Relaxed structures: P63/mmc Lu(10-11) on Im-3m W(110)

2 cells of Lu(10-11) on 6 of W(110), with [2-1-1-3] along [001]; the film is strained by +0.6% and −3.7% in the plane and +1.3% along its normal. The learned potential PET-MAD placed the film on the substrate, for up to three pairs of terminations. DFT then relaxed up to 6 Å on each side of the interface, with the rest of the substrate held and the rest of the film rigid, and the same atoms of each slab alone.

The interface (Lu20W36), relaxed in r2SCAN+rVV10:
56
Lattice="-3.6475 -5.1584 0 4.5594 -5.1584 0 0 0 38.4" pbc="T T F"
W 1.825 -9.024 7.064
W -1.823 -6.445 7.064
W 0.913 -6.445 7.064
W 3.648 -6.445 7.064
W 0.001 -3.866 7.064
W 2.736 -3.866 7.064
W 0.001 -7.736 9.216
W -3.646 -5.157 9.216
W -0.911 -5.157 9.216
W 1.825 -5.157 9.216
W -1.823 -2.578 9.216
W 0.913 -2.578 9.216
W -1.824 -6.448 11.444
W 0.912 -6.448 11.444
W -2.736 -3.869 11.444
W 0 -3.869 11.444
W 2.736 -3.869 11.444
W -0.912 -1.29 11.444
W 0.002 -7.739 13.681
W -0.915 -5.156 13.68
W 1.824 -5.157 13.683
W -1.818 -2.583 13.682
W 0.914 -2.579 13.677
W 0 -0.004 13.677
W -1.825 -6.454 15.915
W 0.914 -6.445 15.899
W -2.732 -3.863 15.911
W 0.004 -3.874 15.921
W 2.737 -3.876 15.909
W -0.909 -1.287 15.919
W -0.016 -7.676 18.091
W 1.85 -5.204 18.132
W -0.882 -5.101 18.101
W -1.854 -2.628 18.103
W -0.008 -0.057 18.136
W 0.916 -2.572 18.155
Lu 0.827 -8.792 20.592
Lu -1.635 -6.291 20.573
Lu 3.4 -6.667 20.727
Lu 0.897 -4.163 20.782
Lu 0.703 -6.551 23.301
Lu -1.565 -3.956 23.277
Lu 3.256 -4.519 23.608
Lu 0.989 -1.938 23.619
Lu 2.966 -6.916 25.894
Lu 0.687 -4.337 25.894
Lu -0.368 -7.45 26.314
Lu -2.648 -4.871 26.314
Lu 2.91 -4.765 28.519
Lu 0.63 -2.185 28.519
Lu 1.867 -7.887 28.968
Lu -0.413 -5.308 28.968
Lu -0.785 -7.736 31.059
Lu -3.065 -5.157 31.059
Lu 1.863 -5.768 31.492
Lu -0.417 -3.188 31.492

The strained slab of P63/mmc Lu(10-11) alone (Lu20), relaxed in r2SCAN+rVV10:
20
Lattice="-3.6475 -5.1584 0 4.5594 -5.1584 0 0 0 24" pbc="T T F"
Lu 0.593 -8.722 6.548
Lu -1.687 -6.142 6.547
Lu 3.284 -6.72 6.967
Lu 1.004 -4.141 6.968
Lu 0.646 -6.551 9.092
Lu -1.633 -3.972 9.093
Lu 3.228 -4.511 9.535
Lu 0.948 -1.931 9.534
Lu 2.902 -6.964 11.792
Lu 0.622 -4.385 11.792
Lu -0.432 -7.498 12.212
Lu -2.712 -4.919 12.212
Lu 2.846 -4.813 14.417
Lu 0.566 -2.234 14.417
Lu 1.802 -7.935 14.866
Lu -0.477 -5.356 14.866
Lu -0.85 -7.784 16.957
Lu -3.129 -5.205 16.957
Lu 1.799 -5.816 17.39
Lu -0.481 -3.237 17.39
